Relaxed surfaces of Se4KZr2 (Cmcm)

Miller indices refer to the conventional cell with roughly a = 3.8 Å, b = 13.5 Å, c = 13.9 Å. A slab's termination, or an adsorbate's site, needn't be the most stable one. Unless it was free, the lattice is the bulk crystal's, which may come from another functional.

A (130) slab (8 K, 32 Se and 16 Zr atoms), relaxed in r2SCAN+rVV10 with the first 26 atoms held:
56
Lattice="8.771 0 0 0 13.5916 0 0 0 26.2135" pbc="T T F"
Se 0.218 10.194 10.88
Se 3.363 8.291 11.082
Se 3.363 12.096 11.082
Zr 0.716 7.67 11.335
Zr 0.716 12.717 11.335
Se 6.91 0 11.651
Se 6.91 6.796 11.651
Zr 4.332 0.874 11.967
Zr 4.332 5.921 11.967
Se 1.686 1.495 12.22
Se 1.686 5.301 12.22
Se 4.831 3.398 12.422
K 7.961 3.398 12.61
K 3.201 10.194 13.603
Se 6.331 10.194 13.791
Se 0.705 8.291 13.993
Se 0.705 12.096 13.993
Zr 6.829 7.67 14.246
Zr 6.829 12.717 14.246
Se 4.252 0 14.563
Se 4.252 6.796 14.563
Zr 1.674 0.874 14.879
Zr 1.674 5.921 14.879
Se 7.799 1.495 15.132
Se 7.799 5.301 15.132
Se 2.173 3.398 15.334
K 8.522 10.194 7.601
Se 5.947 7.958 7.829
Se 3 10.194 7.815
Se 5.947 12.429 7.829
Zr 3.353 7.701 8.632
Zr 3.353 12.686 8.632
Se 0.816 6.838 8.666
Se 0.816 13.55 8.666
Se 7.485 3.398 9.063
Zr 7.003 0.784 9.193
Zr 7.003 6.011 9.193
Se 4.352 1.508 9.319
Se 4.352 5.288 9.319
K 1.826 3.398 9.421
K 5.89 10.194 10.427
K 5.272 3.398 15.786
K 0.565 10.194 16.792
Se 6.809 8.303 16.894
Se 6.809 12.084 16.894
Zr 4.159 7.58 17.02
Zr 4.159 12.807 17.02
Se 3.677 10.194 17.151
Se 1.575 0.042 17.547
Se 1.575 6.754 17.547
Zr 7.809 0.905 17.581
Zr 7.809 5.89 17.581
Se 5.215 1.162 18.385
Se 8.162 3.398 18.399
Se 5.215 5.634 18.385
K 2.64 3.398 18.613

A (131) slab (8 K, 32 Se and 16 Zr atoms), relaxed in r2SCAN+rVV10 with the first 17 atoms held:
56
Lattice="8.771 0 0 2.658 13.9 0 0 0 26.6376" pbc="T T F"
Se 8.679 10.728 11.424
Zr 6.032 11.282 11.802
Se 3.455 12.07 12.294
Zr 9.649 12.859 12.786
Se 7.002 13.413 13.164
Se 6.021 6.397 13.474
K 8.517 8.339 13.491
Zr 3.374 5.737 13.591
Se 9.568 4.815 13.717
Se 2.876 8.299 13.675
Se 7.489 1.331 13.76
Zr 6.991 3.894 13.843
K 1.848 1.292 13.944
Se 4.344 3.234 13.961
Se 6.021 10.118 14.271
Zr 3.374 10.672 14.649
Se 9.568 11.46 15.141
Se 2.376 7.498 7.348
K 4.99 9.638 7.542
Se 4.04 3.026 7.568
Se 8.226 9.645 7.816
K 7.132 2.642 7.912
Se 6.114 6.287 7.979
Zr 8.652 7.063 8.217
Se 2.441 11.77 8.242
Se 9.596 4.551 8.269
Zr 3.53 5.303 8.319
Zr 8.635 11.829 9.149
Se 6.117 12.68 9.372
Zr 3.559 13.27 10.044
Se 7.011 0.139 10.32
K 2.42 9.042 10.395
Se 1.318 1.891 10.744
K 4.42 1.891 10.727
Zr 5.975 6.388 10.704
Se 8.679 7.038 10.767
Se 5.492 8.952 10.756
Zr 9.533 4.41 10.927
Se 3.423 5.398 10.928
Se 6.933 3.846 11.049
Zr 7.011 12.222 15.763
Se 4.319 12.865 15.972
Zr 9.509 5.07 16.279
Se 3.365 5.791 16.337
Zr 4.36 3.291 16.475
Se 6.906 4.17 16.615
K 5.933 7.591 16.556
Se 4.753 0.719 16.826
Se 9.001 7.61 16.941
Se 3.294 9.239 16.978
K 7.92 0.843 17.136
Se 1.774 2.859 17.176
Zr 9.473 10.195 17.401
Zr 4.314 11.295 17.963
Se 6.901 10.765 18.091
Se 10.772 11.847 19.034

A (112) slab (8 K, 32 Se and 16 Zr atoms), relaxed in r2SCAN+rVV10 with the first 20 atoms held:
56
Lattice="6.771 0 0 2.2954 15.5445 0 0 0 28.7631" pbc="T T F"
Se 4.078 0.369 12.474
Se 3.447 13.682 12.574
Se 5.623 4.112 12.733
Se 6.771 11.884 12.733
Se 3.324 10.086 12.891
Se 7.168 7.854 12.991
Zr 3.432 2.671 13.527
K 4.262 7.284 14.019
Se 2.176 4.928 14.343
Se 1.152 1.465 14.421
Zr 7.814 9.966 14.388
Zr 4.58 11.972 14.376
K 8.132 14.654 14.744
Zr 6.667 3.722 15.236
Se 5.226 14.083 15.772
Se 2.3 11.852 15.872
Se 4.476 2.282 16.03
Se 5.623 10.054 16.03
Se 2.176 8.256 16.189
Se 6.021 6.024 16.289
K 1.744 3.164 7.757
Se 3.632 5.802 7.816
Se 5.457 2.628 8.711
Se 4.426 15.354 9.026
Zr 2.153 7.304 9.175
Se 6.773 6.061 9.415
Se 1.619 9.818 9.377
Se 4.334 11.87 9.433
Se 7.856 14.06 9.731
Zr 4.192 0.767 9.919
Zr 4.733 4.724 10.232
K 5.481 9.138 10.526
Se 2.465 3.274 10.971
Zr 2.18 11.802 11.041
Zr 5.506 13.431 10.973
Se 3.38 6.787 11.308
K 0.437 1.013 11.431
Zr 1.003 5.538 11.911
Zr 2.325 0.855 16.853
K 2.89 5.38 17.332
Se 2.243 15.151 17.455
Zr 3.443 10.136 17.722
Se 0.862 3.119 17.792
Zr 6.888 8.507 17.79
K 6.913 12.8 18.237
Zr 5.366 1.669 18.532
Zr 5.907 5.626 18.844
Se 4.539 7.878 19.032
Se 3.326 0.332 19.348
Se 8.06 10.068 19.33
Se 4.004 12.12 19.387
Zr 3.47 14.633 19.588
Se 1.197 6.584 19.737
Se 4.642 3.766 20.052
Se 6.467 0.591 20.948
K 1.584 3.229 21.006

A (110) slab (6 K, 24 Se and 12 Zr atoms), relaxed in r2SCAN+rVV10 with the first 14 atoms held:
42
Lattice="6.771 0 0 0 13.5916 0 0 0 26.2837" pbc="T T F"
Se 6.021 10.194 11.552
Zr 6.667 7.67 11.748
Zr 6.667 12.717 11.748
Se 1.152 1.495 12.13
Se 1.152 5.301 12.13
K 3.114 10.194 12.728
Se 4.476 0 13.142
Se 4.476 6.796 13.142
K 5.837 3.398 13.556
Se 1.028 8.291 14.153
Se 1.028 12.096 14.153
Zr 2.284 0.874 14.536
Zr 2.284 5.921 14.536
Se 2.93 3.398 14.732
Se 0.996 10.194 7.354
Se 2.348 1.061 8.172
Se 2.348 5.734 8.172
Zr 0.984 7.808 8.532
Zr 0.984 12.58 8.532
K 4.402 10.194 8.64
Se 5.534 6.902 9.35
Se 5.534 13.486 9.35
K 0.33 3.398 9.377
Se 2.281 8.392 10.597
Se 2.281 11.995 10.597
Zr 3.419 0.864 10.747
Se 4.111 3.398 10.726
Zr 3.419 5.932 10.747
Zr 5.532 7.66 15.537
Zr 5.532 12.728 15.537
Se 4.84 10.194 15.557
Se 6.67 1.596 15.687
Se 6.67 5.2 15.687
Se 3.417 0.106 16.934
Se 3.417 6.69 16.934
K 1.85 10.194 16.907
K 4.549 3.398 17.643
Zr 1.196 1.012 17.752
Zr 1.196 5.784 17.752
Se 6.603 7.857 18.112
Se 6.603 12.53 18.112
Se 1.184 3.398 18.93

A (111) slab (12 K, 48 Se and 24 Zr atoms), relaxed in r2SCAN+rVV10 with the first 30 atoms held:
84
Lattice="13.5419 0 0 1.1477 14.1052 0 0 0 26.4629" pbc="T T F"
Se 6.771 13.097 11.414
Se 13.542 13.097 11.414
Se 2.3 4.37 11.857
Se 9.07 4.37 11.857
Se 3.324 11.386 11.989
Se 10.095 11.386 11.989
Zr 1.043 6.755 12.122
Zr 7.814 6.755 12.122
Se 7.168 9.239 12.608
Se 13.939 9.239 12.608
K 0.214 2.155 12.722
K 6.985 2.155 12.722
Zr 4.58 13.567 12.991
Zr 11.351 13.567 12.991
Se 5.623 5.54 13.231
Se 12.394 5.54 13.231
Zr 1.043 11.618 13.472
Zr 7.814 11.618 13.472
K 4.262 8.925 13.741
K 11.033 8.925 13.741
Se 4.078 1.84 13.855
Se 10.849 1.84 13.855
Zr 3.432 4.325 14.341
Zr 10.203 4.325 14.341
Se 2.3 13.799 14.474
Se 9.07 13.799 14.474
Se 2.176 6.71 14.606
Se 8.947 6.71 14.606
Se 5.623 12.088 15.049
Se 12.394 12.088 15.049
Se 14.529 14.099 7.97
Se 3.471 5.802 8.15
Se 10.275 5.929 8.128
Se 4.616 12.939 8.095
Se 10.956 12.944 8.128
Se 1.972 10.243 8.555
Se 8.551 10.318 8.65
K 1.338 3.332 8.729
K 8.335 3.444 8.793
Zr 2.101 7.704 9.058
Zr 8.833 7.767 9.069
Zr 2.43 12.666 9.539
Zr 11.337 0.381 9.568
Se 6.667 6.583 9.613
Se 13.436 6.609 9.617
Se 5.237 2.918 9.745
K 12.311 10.102 9.682
Zr 4.39 0.501 9.784
K 5.464 10.052 9.776
Se 11.871 2.937 9.904
Zr 9.105 12.588 9.952
Zr 4.545 5.382 10.692
Zr 11.318 5.4 10.695
Se 2.156 0.737 10.941
Se 8.992 0.771 10.885
Se 3.429 7.762 11.197
Se 10.185 7.802 11.193
Se 1.047 3.317 15.266
Se 7.832 3.278 15.27
Se 2.32 10.343 15.522
Se 9.026 10.309 15.578
Zr 6.7 5.68 15.768
Zr 13.472 5.697 15.771
Zr 10.061 12.597 16.511
Se 6.146 8.142 16.559
K 12.553 1.028 16.686
Se 12.781 8.162 16.718
Zr 13.628 10.579 16.679
K 5.707 0.977 16.781
Se 4.582 4.471 16.846
Se 11.35 4.497 16.85
Zr 6.68 10.699 16.895
Zr 3.194 12.519 16.924
Zr 9.185 3.313 17.394
Zr 2.374 3.375 17.404
K 9.682 7.636 17.67
K 3.137 7.747 17.734
Se 9.466 0.762 17.813
Se 2.504 0.837 17.908
Se 7.742 5.15 18.334
Se 1.004 5.278 18.313
Se 8.209 12.241 18.335
Se 1.007 12.246 18.368
Se 4.636 11.086 18.493

A (111) slab (6 K, 24 Se and 12 Zr atoms), relaxed in r2SCAN+rVV10 with the first 14 atoms held:
42
Lattice="6.771 0 0 1.1477 14.1052 0 0 0 26.0201" pbc="T T F"
Se 6.771 13.097 11.414
Se 2.3 4.37 11.857
Se 3.324 11.386 11.989
Zr 1.043 6.755 12.122
Se 7.168 9.239 12.608
K 0.214 2.155 12.722
Zr 4.58 13.567 12.991
Se 5.623 5.54 13.231
Zr 1.043 11.618 13.472
K 4.262 8.925 13.741
Se 4.078 1.84 13.855
Zr 3.432 4.325 14.341
Se 2.3 13.799 14.474
Se 2.176 6.71 14.606
Se 6.736 0.088 7.982
Se 3.49 5.807 8.146
Se 4.566 12.754 8.074
Se 1.922 10.232 8.587
K 1.421 3.272 8.74
Zr 2.102 7.711 9.048
Zr 4.677 0.381 9.546
Se 6.669 6.608 9.618
Zr 2.495 12.685 9.557
K 5.543 10.028 9.762
Se 5.172 2.938 9.947
Zr 4.54 5.36 10.674
Se 2.316 0.733 10.842
Se 3.413 7.771 11.194
Se 5.591 12.216 15.081
Se 1.054 3.291 15.274
Se 2.4 10.301 15.514
Zr 6.692 5.677 15.753
Zr 3.241 12.637 16.534
Zr 6.913 10.623 16.608
K 5.746 1.015 16.736
Se 6.091 8.174 16.701
Se 4.573 4.487 16.851
Zr 2.399 3.32 17.406
K 3.004 7.572 17.664
Se 2.636 0.767 17.87
Se 0.967 5.163 18.337
Se 1.266 12.191 18.291
